Relaxed surfaces of VTa2O6 (P42/mnm)

Miller indices refer to the conventional cell with roughly a = 4.8 Å, c = 9.2 Å. A slab's termination, or an adsorbate's site, needn't be the most stable one. Unless it was free, the lattice is the bulk crystal's, which may come from another functional.

A (110) slab (96 O, 32 Ta and 16 V atoms), relaxed in r2SCAN:
144
Lattice="9.1051 0 0 0 13.5007 0 0 0 27.7825" pbc="T T F"
O 4.553 3.374 7.45
O 4.553 10.124 7.45
O 1.522 3.375 7.512
O 7.583 3.375 7.512
O 1.522 10.125 7.512
O 7.583 10.125 7.512
Ta 2.997 3.373 8.591
Ta 6.108 3.373 8.591
Ta 2.997 10.124 8.591
Ta 6.108 10.124 8.591
O 0 1.233 8.697
O 2.926 1.308 8.662
O 6.179 1.308 8.662
V 0 3.373 8.727
O 2.927 5.439 8.666
O 6.178 5.439 8.666
O 0 5.517 8.696
O 0 7.984 8.697
O 2.926 8.059 8.662
O 6.179 8.059 8.662
V 0 10.124 8.727
O 2.927 12.19 8.666
O 6.178 12.19 8.666
O 0 12.267 8.696
Ta 1.55 -0.001 9.047
V 4.553 -0.001 8.964
Ta 7.555 -0.001 9.047
Ta 1.55 6.749 9.047
V 4.553 6.749 8.964
Ta 7.555 6.749 9.047
O 4.553 3.372 9.996
O 4.553 10.122 9.996
O 1.607 3.374 10.131
O 7.498 3.374 10.131
O 1.607 10.124 10.131
O 7.498 10.124 10.131
O 1.545 0 10.891
O 7.56 0 10.891
O 1.545 6.751 10.891
O 7.56 6.751 10.891
O 4.553 0 10.997
O 4.553 6.75 10.997
V 4.553 3.376 12.009
V 4.553 10.126 12.009
O 2.963 1.972 12.144
O 6.142 1.972 12.144
O 0 2.098 12.149
Ta 1.549 3.374 12.116
Ta 7.556 3.374 12.116
O 0 4.65 12.147
O 2.963 4.777 12.142
O 6.143 4.777 12.142
O 2.963 8.722 12.144
O 6.142 8.722 12.144
O 0 8.848 12.149
Ta 1.549 10.125 12.116
Ta 7.556 10.125 12.116
O 0 11.401 12.147
O 2.963 11.528 12.142
O 6.143 11.528 12.142
V 0 -0.001 12.31
Ta 3.032 -0.001 12.341
Ta 6.074 -0.001 12.341
V 0 6.749 12.31
Ta 3.032 6.75 12.341
Ta 6.073 6.75 12.341
O 4.553 -0.001 13.582
O 1.612 6.749 13.648
O 4.553 6.75 13.582
O 7.494 6.749 13.648
O 1.612 13.499 13.648
O 7.494 13.499 13.648
O 1.612 3.375 14.112
O 4.553 3.378 14.079
O 7.493 3.375 14.112
O 1.612 10.126 14.112
O 4.553 10.128 14.079
O 7.493 10.126 14.112
V 0 3.373 15.439
V 0 10.124 15.439
Ta 3.124 3.374 15.454
Ta 5.982 3.374 15.454
Ta 3.124 10.124 15.454
Ta 5.982 10.124 15.454
O 0 1.268 15.614
O 2.96 1.391 15.615
O 6.145 1.391 15.615
O 2.96 5.356 15.619
O 6.145 5.356 15.619
O 0 5.481 15.617
O 0 8.018 15.614
O 2.96 8.142 15.615
O 6.145 8.142 15.615
O 2.96 12.107 15.619
O 6.145 12.107 15.619
O 0 12.231 15.617
Ta 1.551 -0.001 15.724
Ta 7.554 -0.001 15.724
Ta 1.551 6.75 15.724
Ta 7.554 6.75 15.724
V 4.553 6.747 15.753
V 4.553 13.497 15.753
O 1.535 3.375 16.88
O 4.553 3.374 16.89
O 7.57 3.375 16.88
O 1.535 10.125 16.88
O 4.553 10.124 16.89
O 7.57 10.125 16.88
O 1.589 0.002 17.66
O 7.516 0.002 17.66
O 1.589 6.752 17.66
O 7.516 6.752 17.66
O 4.553 0.003 17.788
O 4.553 6.753 17.788
Ta 1.551 3.378 18.711
Ta 7.555 3.378 18.711
Ta 1.551 10.129 18.711
Ta 7.555 10.129 18.711
V 4.553 3.376 18.868
V 4.553 10.126 18.868
V 0 0.003 19.082
O 0 2.146 19.072
O 2.922 2.059 19.121
O 6.183 2.059 19.121
O 0 4.612 19.068
O 2.923 4.696 19.119
O 6.182 4.696 19.119
V 0 6.754 19.082
O 2.922 8.81 19.121
O 6.183 8.81 19.121
O 0 8.897 19.072
O 0 11.363 19.068
O 2.923 11.446 19.119
O 6.182 11.446 19.119
Ta 3.006 0.003 19.209
Ta 6.099 0.003 19.209
Ta 3.006 6.753 19.21
Ta 6.099 6.753 19.21
O 1.529 0.002 20.281
O 7.576 0.002 20.281
O 1.529 6.753 20.281
O 7.576 6.753 20.281
O 4.553 0.003 20.353
O 4.553 6.753 20.353

A (100) slab (48 O, 16 Ta and 8 V atoms), relaxed in r2SCAN:
72
Lattice="4.7732 0 0 0 9.1051 0 0 0 33.5557" pbc="T T F"
O 2.888 2.907 7.331
O 2.888 6.198 7.331
O 3.193 0 7.485
V 2.36 4.553 8.448
Ta 2.536 1.534 8.458
Ta 2.536 7.571 8.458
O 1.294 0 9.11
O 1.329 2.911 9.355
O 1.329 6.194 9.355
O 3.806 1.583 9.854
O 3.859 4.553 9.934
O 3.806 7.522 9.854
V 0.051 0 10.783
Ta 0.064 3.025 10.817
Ta 0.064 6.08 10.817
O 0.969 4.553 11.696
O 1.024 1.585 11.772
O 1.024 7.52 11.772
O 3.41 2.95 12.233
O 3.41 6.155 12.233
O 3.338 0 12.302
Ta 2.431 1.542 13.199
V 2.445 4.553 13.207
Ta 2.431 7.563 13.199
O 1.522 0 14.097
O 1.45 2.964 14.164
O 1.45 6.141 14.164
O 3.835 1.59 14.619
O 3.835 7.515 14.619
O 3.916 4.553 14.688
V 0.043 0 15.586
Ta 0.047 3.005 15.585
Ta 0.047 6.1 15.585
O 0.949 4.553 16.482
O 1.023 1.59 16.555
O 1.023 7.515 16.555
O 3.41 2.963 17.002
O 3.41 6.142 17.002
O 3.335 0 17.075
Ta 2.433 1.547 17.972
V 2.43 4.553 17.971
Ta 2.433 7.558 17.972
O 1.529 0 18.869
O 1.449 2.963 18.938
O 1.449 6.143 18.938
O 3.836 1.589 19.393
O 3.836 7.516 19.393
O 3.909 4.553 19.46
V 0.058 0 20.35
Ta 0.044 3.011 20.358
Ta 0.044 6.094 20.358
O 1.023 1.603 21.324
O 0.952 4.553 21.255
O 1.023 7.502 21.324
O 3.411 2.968 21.785
O 3.411 6.137 21.785
O 3.356 0 21.861
Ta 2.45 1.527 22.74
Ta 2.45 7.578 22.74
V 2.437 4.553 22.773
O 1.472 0 23.623
O 1.419 2.97 23.703
O 1.419 6.135 23.703
O 3.716 1.641 24.202
O 3.716 7.464 24.202
O 3.681 4.553 24.447
V 4.746 0 25.109
Ta 0.149 3.018 25.098
Ta 0.149 6.087 25.098
O 0.806 4.553 26.072
O 0.502 1.645 26.226
O 0.502 7.46 26.226
